Relaxed structures: Fm-3m Cu(111) on R-3m SrSn2As2(0001)

3 cells of Cu(111) on 1 of SrSn2As2(0001), with [11-2] along [1-210]; the film is strained by −3.2% and −3.2% in the plane and +1.9% along its normal. The learned potential PET-MAD placed the film on the substrate, for up to three pairs of terminations. DFT then relaxed up to 6 Å on each side of the interface, with the rest of the substrate held and the rest of the film rigid, and the same atoms of each slab alone.

The interface (4 As, 18 Cu, 4 Sn and 2 Sr atoms), relaxed in r2SCAN+rVV10:
28
Lattice="4.2298 0 0 -2.1149 3.6631 0 0 0 43.2" pbc="T T F"
Sn -0.001 2.445 7.469
As 0 0.004 8.856
Sr 2.114 1.225 10.786
As 0 2.442 12.759
Sn 0 0 14.115
Sn 2.115 1.221 16.354
As 0 2.442 17.71
Sr -2.111 3.658 19.654
As 2.115 1.217 21.644
Sn -0.001 2.438 23.052
Cu 0.705 1.216 25.368
Cu -1.407 2.448 25.371
Cu 0.715 3.661 25.372
Cu 2.124 1.231 27.442
Cu 0.009 0.009 27.453
Cu 0.01 2.453 27.501
Cu 1.42 0.023 29.556
Cu -0.696 1.234 29.556
Cu 1.429 2.459 29.555
Cu 2.841 0.032 31.649
Cu 0.726 1.253 31.649
Cu -1.389 2.474 31.649
Cu 0.018 0.026 33.719
Cu 2.133 1.247 33.719
Cu 0.018 2.468 33.719
Cu 1.429 0.026 35.794
Cu -0.686 1.246 35.794
Cu 1.429 2.467 35.794

The slab of R-3m SrSn2As2(0001) alone (4 As, 4 Sn and 2 Sr atoms), relaxed in r2SCAN+rVV10:
10
Lattice="4.2298 0 0 -2.1149 3.6631 0 0 0 28.8" pbc="T T F"
Sn -0.001 2.445 6.635
As 0 0.004 8.022
Sr 2.114 1.225 9.952
As 0 2.442 11.925
Sn 0 0 13.281
Sn 2.115 1.221 15.52
As 0 2.442 16.876
Sr -2.11 3.658 18.833
As 2.113 1.218 20.809
Sn 0.001 2.437 22.219

The strained slab of Fm-3m Cu(111) alone (18 Cu atoms), relaxed in r2SCAN+rVV10:
18
Lattice="4.2298 0 0 -2.1149 3.6631 0 0 0 24" pbc="T T F"
Cu 0.682 1.184 6.745
Cu 2.797 2.405 6.745
Cu 0.682 3.626 6.745
Cu 2.101 1.202 8.84
Cu -0.014 2.423 8.84
Cu 2.101 3.644 8.84
Cu 3.519 1.214 10.934
Cu 1.404 2.436 10.934
Cu -0.711 3.657 10.934
Cu 2.825 0.011 13.036
Cu 0.71 1.232 13.036
Cu -1.405 2.453 13.036
Cu 0.002 0.004 15.105
Cu 2.117 1.225 15.105
Cu 0.002 2.446 15.105
Cu 1.413 0.004 17.18
Cu -0.702 1.225 17.18
Cu 1.413 2.446 17.18
